Relaxed crystal structures

La2Sn2SiO9 (C2/m), relaxed in r2SCAN:
{"group": "C2/m", "cell": {"a": 17.399, "b": 5.998, "c": 7.711, "beta": 111.06}, "sites": [["La", "4i", 0.109, 0, 0.6956], ["La", "4i", 0.2091, 0, 0.3089], ["Sn", "4g", 0, 0.246, 0], ["Sn", "4i", 0.4157, 0, 0.5341], ["Si", "4i", 0.3358, 0, 0.0172], ["O", "4h", 0, 0.2735, 0.5], ["O", "4i", 0.0223, 0, 0.1913], ["O", "4i", 0.2414, 0, 0.8843], ["O", "4i", 0.3471, 0, 0.2357], ["O", "4i", 0.4762, 0, 0.8131], ["O", "8j", 0.1225, 0.2653, 0.0227], ["O", "8j", 0.1658, 0.2514, 0.4906]]}
